Crystal record: Sc2ZnAl3 (R-3m)

The starting structure is a guess, made by putting other elements into another crystal's structure, and relaxing or resizing it with learned potentials.

We optimised the atoms and lattice with plane-wave r2SCAN in our DFT code, keeping the symmetry. For comparison we relaxed it with the hybrid HSE06 (our DFT code), PBEsol (our DFT code) and the machine-learned potential PET-OMat-S.

Computing times, on virtual CPUs of a shared AMD EPYC server
Method | k-points | One run
r2SCAN (our DFT code) | 8×8×8 | 37 s on 1 CPU
r2SCAN (GPAW) | 8×8×8 | not given
PBEsol (our DFT code) | 8×8×8 | 28 s on 1 CPU
r2SCAN (our DFT code, second run) | 8×8×8 | 21 s on 1 CPU
r2SCAN-L (VASP) | 8×8×8 | not given
HSE06 (our DFT code) | 7×7×7 | 29 s on 4 CPUs
PET-OMat-S | n/a | under 1 s on 1 CPU
One run is the wall time to compute the 6-atom cell from scratch, at fixed geometry with those k-points, plus any analysis of its bands, orbitals and charges, which differs between methods.

HSE06 tends to make a metal's bands too wide and its moments too large, so a GGA is often nearer to measurement. The density of states is a broadened average over interpolated bands, and can be 20% or more from the value at the Fermi level itself.

data_Sc2ZnAl3
_symmetry_space_group_name_H-M 'R-3m'
_symmetry_Int_Tables_number 166
_cell_length_a 5.339
_cell_length_b 5.339
_cell_length_c 12.806
_cell_angle_alpha 90
_cell_angle_beta 90
_cell_angle_gamma 120
loop_
_atom_site_label
_atom_site_fract_x
_atom_site_fract_y
_atom_site_fract_z
Al1 0 0.5 0.5
Sc1 0 0 0.3755
Zn1 0 0 0

Property | Method and value
Formation energy (eV/atom) | r2SCAN gives −0.523, HSE06 gives −0.496, PBEsol gives −0.479, PET-OMat-S gives −0.475
Volume per atom (Å³) | r2SCAN gives 17.56, HSE06 gives 17.79, PBEsol gives 17.31, PET-OMat-S gives 17.83
Bulk modulus (GPa) | HSE06 gives 90, PBEsol gives 93, PET-OMat-S gives 84
Density of states at E_F (states/eV per atom) | r2SCAN gives 0.66, HSE06 gives 0.54, PBEsol gives 0.72
Shear modulus (GPa) | HSE06 gives 68, PBEsol gives 70, PET-OMat-S gives 66
Debye temperature from elasticity (K) | HSE06 gives 541, PBEsol gives 548, PET-OMat-S gives 531

It has no band gap in r2SCAN, and the states at the Fermi level are mainly Sc d. It has none in HSE06 either.

At 0 K, r2SCAN finds no imaginary vibration at the zone centre.